Relaxed structures: Fm-3m PbSe(110) on F-43m InP(110)

1 cell of PbSe(110) on 1 of InP(110), with [1-10] along [1-10]; the film is strained by −4.2% and −4.2% in the plane and +4.0% along its normal. The learned potential PET-MAD placed the film on the substrate, for up to three pairs of terminations. DFT then relaxed up to 6 Å on each side of the interface, with the rest of the substrate held and the rest of the film rigid, and the same atoms of each slab alone.

The strained slab of Fm-3m PbSe(110) alone (11 Pb and 11 Se atoms), relaxed in r2SCAN+rVV10:
22
Lattice="4.162 0 0 0 5.886 0 0 0 35.84" pbc="T T F"
Se 0.011 0.694 6.719
Pb 0.013 3.688 6.821
Pb 2.092 0.714 8.752
Se 2.094 3.658 8.816
Se 0.012 0.722 11.227
Pb 0.012 3.661 11.27
Pb 2.093 0.719 13.414
Se 2.093 3.662 13.414
Se 0.012 0.719 15.674
Pb 0.012 3.662 15.674
Pb 2.093 0.719 17.934
Se 2.093 3.662 17.934
Se 0.012 0.719 20.195
Pb 0.012 3.662 20.195
Pb 2.093 0.719 22.455
Se 2.093 3.662 22.455
Se 0.013 0.721 24.598
Pb 0.011 3.663 24.615
Pb 2.093 0.722 27.083
Se 2.091 3.662 27.081
Se 0.01 0.725 29.086
Pb 0.01 3.666 29.079
